Relaxed point defects in GaAl2Sb3 (Cc)

Each is one defect in a periodic cell, named by the atoms that it adds and removes. Nearby atoms may have rearranged, and its site needn't be the most stable one. Unless it was free, the lattice is the bulk crystal's, which may come from another functional.

One Al vacancy (Al19Ga10Sb30, net moment 0.4 μB), relaxed in r2SCAN+rVV10:
59
Lattice="-10.0199 0 7.0837 0 13.0245 0 -8.7764 -19.5367 -7.1001" pbc="T T T"
Al -8.772 -9.765 -7.087
Ga -8.78 -18.446 -7
Al -8.785 -14.124 -6.994
Sb -8.776 -9.758 -4.416
Sb -12.513 -7.591 -4.432
Sb -12.276 -16.27 -4.326
Sb -8.907 -14.354 -4.32
Sb -8.933 -5.194 -4.345
Al -13.722 -18.39 -3.574
Ga -13.725 -14.175 -3.581
Al -9.984 -12.015 -3.587
Ga -9.98 -7.516 -3.587
Al -6.364 -5.403 -3.573
Ga -6.366 -1.083 -3.584
Al -6.255 -9.773 -3.529
Sb -10.057 -3.274 -1.189
Sb -17.567 -16.292 -0.876
Sb -13.777 -14.101 -0.915
Sb -17.545 -11.955 -0.87
Sb -13.799 -9.783 -0.914
Sb -17.556 -7.574 -0.887
Sb -10.035 -7.579 -0.916
Sb -13.768 -5.426 -0.896
Sb -6.273 -5.413 -0.895
Sb -2.515 -3.272 -0.878
Sb -6.279 -1.086 -0.915
Sb -10.019 1.079 -0.903
Sb -2.483 1.089 -0.878
Sb -2.5 5.431 -0.887
Sb -6.245 3.242 -0.848
Ga -11.24 -5.367 -0.066
Al -7.611 -3.247 -0.073
Al -11.236 -1.149 -0.068
Ga -15.036 -11.95 -0.015
Al -11.278 -9.764 -0.03
Al -15.034 -7.597 -0.01
Al -7.517 -7.596 -0.007
Al -15.04 -3.25 -0.008
Al -3.761 -1.08 -0.004
Ga -7.516 1.072 -0.01
Ga -3.767 7.582 -0.004
Al -3.721 3.256 0.087
Sb -11.264 -5.427 2.62
Sb -7.547 -3.242 2.628
Sb -11.249 -1.096 2.629
Sb -15.053 1.064 2.641
Sb -7.496 1.092 2.649
Sb -11.297 3.273 2.645
Sb -15.053 -7.578 2.66
Sb -15.058 -3.237 2.663
Sb -7.486 5.41 2.664
Sb -3.753 7.574 2.654
Ga -12.539 -7.573 3.525
Al -12.528 -3.26 3.531
Ga -8.756 -1.066 3.547
Al -12.529 1.073 3.525
Al -8.777 3.252 3.55
Al -5.015 9.762 3.509
Al -8.754 7.587 3.551
